Relaxed surfaces of CrTi23O48 (P1)

Miller indices refer to the conventional cell with roughly a = 6.4 Å, b = 7.5 Å, c = 19.6 Å, alpha = 90.0°, beta = 106.2°, gamma = 73.0°. A slab's termination, or an adsorbate's site, needn't be the most stable one. Unless it was free, the lattice is the bulk crystal's, which may come from another functional.

A (001) slab with CH3 added as an adsorbate (CCrH3O48Ti23, net moment 3 μB), relaxed in r2SCAN+U with the first 24 atoms held:
76
Lattice="6.3816 0 0 2.1866 7.1609 0 0 0 31.8724" pbc="T T F"
O 0.889 1.66 6.1
O 1.983 5.239 6.104
O 4.598 0.522 6.335
O 3.604 2.784 6.295
O 5.693 4.102 6.349
O 4.695 6.364 6.298
Ti 2.594 1.134 6.646
Ti 5.592 2.174 6.629
Ti 6.688 5.757 6.631
Ti 3.689 4.714 6.654
O 2.468 1.174 8.416
O 5.724 2.122 8.441
O 3.561 4.751 8.422
O 6.827 5.726 8.444
Ti 5.521 2.203 10.202
Ti 6.617 5.771 10.205
Ti 2.605 1.132 10.252
O 3.6 2.783 10.271
Ti 3.707 4.71 10.261
O 4.694 6.366 10.269
O 4.607 0.519 10.613
O 5.702 4.099 10.581
O 0.893 1.664 10.751
O 1.99 5.237 10.755
O 2.722 1.097 12.374
O 3.819 4.678 12.381
O 5.403 2.229 12.519
O 6.496 5.814 12.514
Ti 1.008 1.638 12.842
Ti 2.111 5.208 12.838
Ti 4.479 0.554 12.909
O 1.129 3.542 12.869
O 2.206 7.13 12.854
Ti 5.572 4.139 13.005
O 4.243 0.626 14.671
O 1.165 1.555 14.726
O 5.423 4.184 14.708
O 2.276 5.173 14.718
Ti 0.915 1.636 16.443
Ti 2.053 5.229 16.436
Ti 4.394 0.565 16.5
O 5.423 2.179 16.586
Cr 5.598 4.126 16.608
O 6.543 5.844 16.588
O 1.16 3.535 16.94
O 2.25 7.113 16.962
O 2.697 1.107 17.084
O 3.774 4.689 17.082
O 4.546 0.539 18.715
O 5.658 4.112 18.668
O 0.823 1.678 18.858
O 1.911 5.261 18.889
Ti 3.922 4.661 19.013
Ti 2.839 1.062 19.115
Ti 7.417 3.563 19.096
O 4.021 6.572 19.144
Ti 8.492 7.16 19.135
O 2.928 2.99 19.161
O 6.105 0.105 20.973
O 2.961 0.995 21.026
O 7.155 3.592 20.961
O 4.109 4.619 20.996
Ti 6.213 0.049 22.729
Ti 2.849 1.022 22.749
Ti 7.427 3.529 22.671
Ti 3.835 4.704 22.669
O 1.928 5.246 22.983
O 0.842 1.674 23.102
O 2.919 2.999 23.076
O 4.012 6.566 23.15
O 4.548 0.53 23.353
O 5.646 4.108 23.443
C 5.688 4.07 24.869
H 4.99 3.319 25.249
H 6.692 3.797 25.218
H 5.451 5.058 25.272

A (001) slab with CH3 added as an adsorbate (CCrH3O48Ti23, net moment 3 μB), relaxed in r2SCAN+U with the first 24 atoms held:
76
Lattice="6.3816 0 0 2.1866 7.1609 0 0 0 31.8724" pbc="T T F"
O 4.553 0.556 6.1
O 5.645 4.141 6.115
O 0.844 1.697 6.341
O 2.935 3.017 6.315
O 4.024 6.593 6.314
O 1.937 5.275 6.361
Ti 6.23 0.042 6.633
Ti 2.848 1.084 6.65
Ti 7.321 3.623 6.632
Ti 3.943 4.664 6.685
O 6.086 0.085 8.444
O 2.972 1.048 8.417
O 7.166 3.669 8.447
O 4.091 4.619 8.452
Ti 6.288 0.022 10.206
Ti 7.407 3.59 10.196
Ti 2.824 1.074 10.252
O 2.928 3.013 10.278
Ti 3.918 4.667 10.307
O 4.018 6.594 10.275
O 0.819 1.699 10.599
O 1.931 5.273 10.617
O 4.529 0.54 10.753
O 5.655 4.118 10.825
O 2.689 1.12 12.373
O 3.777 4.71 12.39
O 2.244 7.133 12.49
O 1.154 3.551 12.567
Ti 4.395 0.559 12.831
Cr 5.604 4.144 12.797
Ti 0.91 1.659 12.911
O 5.423 2.19 12.864
Ti 2.096 5.228 12.887
O 6.528 5.866 12.861
O 1.172 1.557 14.713
O 5.415 4.202 14.74
O 2.29 5.192 14.713
O 4.247 0.646 14.769
Ti 5.578 4.143 16.409
Ti 4.475 0.579 16.462
Ti 1.015 1.642 16.492
Ti 2.112 5.226 16.475
O 1.112 3.561 16.581
O 2.182 7.147 16.601
O 5.386 2.251 16.963
O 6.477 5.828 16.975
O 2.708 1.098 17.1
O 3.814 4.695 17.09
O 0.873 1.673 18.733
O 1.968 5.251 18.74
O 4.59 0.534 18.872
O 5.697 4.111 18.921
Ti 2.581 1.143 19.135
Ti 5.5 2.214 19.147
O 3.582 2.803 19.144
Ti 3.683 4.715 19.086
Ti 6.589 5.799 19.092
O 4.672 6.38 19.178
O 2.476 1.216 21.044
O 5.691 2.105 20.988
O 3.514 4.74 21.037
O 6.825 5.782 20.979
Ti 5.594 2.153 22.745
Ti 3.786 4.658 22.713
Ti 6.574 5.835 22.685
Ti 2.581 1.178 22.769
O 5.685 4.116 23.013
O 4.591 0.527 23.118
O 4.694 6.367 23.097
O 3.608 2.795 23.187
O 0.883 1.672 23.365
O 1.962 5.228 23.466
C 1.874 5.191 24.889
H 2.011 4.167 25.244
H 7.269 5.537 25.223
H 2.62 5.858 25.33

A (001) slab with CH3 added as an adsorbate (CCrH3O48Ti23, net moment 3 μB), relaxed in r2SCAN+U with the first 24 atoms held:
76
Lattice="6.3816 0 0 2.1866 7.1609 0 0 0 31.8724" pbc="T T F"
O 0.889 1.66 6.1
O 1.983 5.239 6.104
O 4.598 0.522 6.335
O 3.604 2.784 6.295
O 5.693 4.102 6.349
O 4.695 6.364 6.298
Ti 2.594 1.134 6.646
Ti 5.592 2.174 6.629
Ti 6.688 5.757 6.631
Ti 3.689 4.714 6.654
O 2.468 1.174 8.416
O 5.724 2.122 8.441
O 3.561 4.751 8.422
O 6.827 5.726 8.444
Ti 5.521 2.203 10.202
Ti 6.617 5.771 10.205
Ti 2.605 1.132 10.252
O 3.6 2.783 10.271
Ti 3.707 4.71 10.261
O 4.694 6.366 10.269
O 4.607 0.519 10.613
O 5.702 4.099 10.581
O 0.893 1.664 10.751
O 1.99 5.237 10.755
O 2.722 1.099 12.373
O 3.819 4.678 12.382
O 5.403 2.23 12.518
O 6.496 5.814 12.514
Ti 1.008 1.641 12.838
Ti 2.114 5.21 12.846
Ti 4.479 0.553 12.903
O 1.131 3.543 12.871
O 2.205 7.13 12.853
Ti 5.572 4.141 13.007
O 4.239 0.623 14.667
O 1.161 1.553 14.723
O 5.423 4.188 14.709
O 2.283 5.172 14.723
Ti 0.907 1.654 16.435
Ti 2.067 5.21 16.447
Ti 4.392 0.556 16.49
O 5.417 2.177 16.582
Cr 5.597 4.132 16.613
O 6.546 5.846 16.592
O 1.158 3.531 16.923
O 2.25 7.117 16.977
O 2.688 1.093 17.081
O 3.781 4.699 17.09
O 4.544 0.542 18.723
O 5.659 4.113 18.666
O 0.815 1.681 18.88
O 1.916 5.258 18.866
Ti 2.831 1.072 19.079
O 2.925 2.986 19.134
Ti 3.928 4.65 19.052
Ti 8.497 7.151 19.081
Ti 7.409 3.573 19.151
O 4.023 6.576 19.174
O 6.075 0.036 20.965
O 3 1.05 21.022
O 7.182 3.663 20.972
O 4.062 4.566 21.003
Ti 2.735 1.127 22.703
Ti 7.302 3.631 22.736
Ti 3.942 4.605 22.719
Ti 8.517 7.114 22.671
O 0.837 1.668 23.023
O 1.929 5.257 23.079
O 4.01 6.578 23.069
O 2.916 2.989 23.158
O 5.643 4.119 23.343
O 4.547 0.531 23.46
C 4.587 0.474 24.886
H 5.624 0.432 25.241
H 6.247 6.747 25.246
H 4.14 1.38 25.308

A (001) slab with CH3 added as an adsorbate (CCrH3O48Ti23, net moment 3 μB), relaxed in r2SCAN+U with the first 24 atoms held:
76
Lattice="6.3816 0 0 2.1866 7.1609 0 0 0 31.8724" pbc="T T F"
O 0.889 1.66 6.1
O 1.983 5.239 6.104
O 4.598 0.522 6.335
O 3.604 2.784 6.295
O 5.693 4.102 6.349
O 4.695 6.364 6.298
Ti 2.594 1.134 6.646
Ti 5.592 2.174 6.629
Ti 6.688 5.757 6.631
Ti 3.689 4.714 6.654
O 2.468 1.174 8.416
O 5.724 2.122 8.441
O 3.561 4.751 8.422
O 6.827 5.726 8.444
Ti 5.521 2.203 10.202
Ti 6.617 5.771 10.205
Ti 2.605 1.132 10.252
O 3.6 2.783 10.271
Ti 3.707 4.71 10.261
O 4.694 6.366 10.269
O 4.607 0.519 10.613
O 5.702 4.099 10.581
O 0.893 1.664 10.751
O 1.99 5.237 10.755
O 2.723 1.095 12.373
O 3.821 4.676 12.381
O 5.397 2.232 12.521
O 6.489 5.817 12.516
Ti 1.01 1.627 12.846
Ti 2.113 5.197 12.842
Ti 4.479 0.554 12.907
O 1.13 3.544 12.867
O 2.207 7.132 12.852
Ti 5.572 4.14 13.006
O 4.243 0.626 14.672
O 1.165 1.557 14.726
O 5.427 4.186 14.711
O 2.273 5.174 14.718
Ti 0.918 1.638 16.447
Ti 2.051 5.234 16.44
Ti 4.393 0.573 16.495
O 5.424 2.178 16.59
Cr 5.6 4.133 16.607
O 6.544 5.846 16.599
O 1.162 3.535 16.939
O 2.26 7.114 16.961
O 2.697 1.109 17.088
O 3.775 4.688 17.087
O 4.549 0.539 18.717
O 5.659 4.111 18.671
O 0.824 1.68 18.852
O 1.91 5.263 18.875
Ti 3.918 4.655 19.011
Ti 6.299 0.005 19.144
Ti 2.837 1.056 19.118
Ti 7.411 3.57 19.109
O 4.026 6.574 19.148
O 2.932 2.995 19.173
O 6.109 0.098 20.981
O 2.953 0.997 21.029
O 7.157 3.606 20.971
O 4.098 4.633 21.009
Ti 6.214 0.049 22.739
Ti 7.426 3.535 22.683
Ti 3.841 4.705 22.681
Ti 2.85 1.026 22.752
O 1.918 5.25 23.016
O 0.833 1.68 23.118
O 2.919 2.998 23.07
O 4.013 6.57 23.154
O 4.55 0.543 23.36
O 5.628 4.074 23.459
C 5.541 3.843 24.866
H 5.229 2.814 25.055
H 6.509 4.028 25.343
H 4.826 4.538 25.321

A (001) slab with CH3 added as an adsorbate (CCrH3O48Ti23, net moment 3 μB), relaxed in r2SCAN+U with the first 24 atoms held:
76
Lattice="6.3816 0 0 2.1866 7.1609 0 0 0 31.8724" pbc="T T F"
O 0.889 1.66 6.1
O 1.983 5.239 6.104
O 4.598 0.522 6.335
O 3.604 2.784 6.295
O 5.693 4.102 6.349
O 4.695 6.364 6.298
Ti 2.594 1.134 6.646
Ti 5.592 2.174 6.629
Ti 6.688 5.757 6.631
Ti 3.689 4.714 6.654
O 2.468 1.174 8.416
O 5.724 2.122 8.441
O 3.561 4.751 8.422
O 6.827 5.726 8.444
Ti 5.521 2.203 10.202
Ti 6.617 5.771 10.205
Ti 2.605 1.132 10.252
O 3.6 2.783 10.271
Ti 3.707 4.71 10.261
O 4.694 6.366 10.269
O 4.607 0.519 10.613
O 5.702 4.099 10.581
O 0.893 1.664 10.751
O 1.99 5.237 10.755
O 2.724 1.095 12.372
O 3.821 4.675 12.382
O 5.397 2.232 12.521
O 6.489 5.817 12.516
Ti 1.009 1.627 12.843
Ti 2.114 5.196 12.848
O 2.206 7.132 12.849
Ti 4.48 0.553 12.901
O 1.131 3.544 12.872
Ti 5.571 4.141 13.009
O 4.24 0.623 14.668
O 1.161 1.55 14.724
O 5.426 4.189 14.713
O 2.284 5.18 14.721
Ti 0.911 1.654 16.441
Ti 2.07 5.215 16.448
Ti 4.394 0.562 16.485
O 5.42 2.175 16.588
Cr 5.601 4.137 16.612
O 6.552 5.846 16.602
O 1.164 3.531 16.918
O 2.262 7.115 16.979
O 2.691 1.092 17.086
O 3.784 4.7 17.095
O 4.548 0.539 18.727
O 5.664 4.111 18.667
O 0.818 1.683 18.868
O 1.918 5.259 18.858
Ti 2.832 1.066 19.081
O 2.93 2.989 19.141
Ti 3.927 4.644 19.052
Ti 8.494 7.157 19.094
Ti 7.406 3.58 19.158
O 4.029 6.579 19.186
O 6.077 0.039 20.974
O 2.998 1.061 21.031
O 7.188 3.665 20.978
O 4.057 4.567 21.009
Ti 2.747 1.133 22.712
Ti 7.305 3.634 22.743
Ti 3.946 4.612 22.723
Ti 8.522 7.121 22.682
O 0.834 1.675 23.044
O 1.921 5.268 23.096
O 4.018 6.583 23.065
O 2.918 2.999 23.161
O 5.641 4.106 23.351
O 4.563 0.584 23.473
C 4.643 0.817 24.88
H 5.015 1.826 25.07
H 3.655 0.702 25.341
H 5.3 0.079 25.351
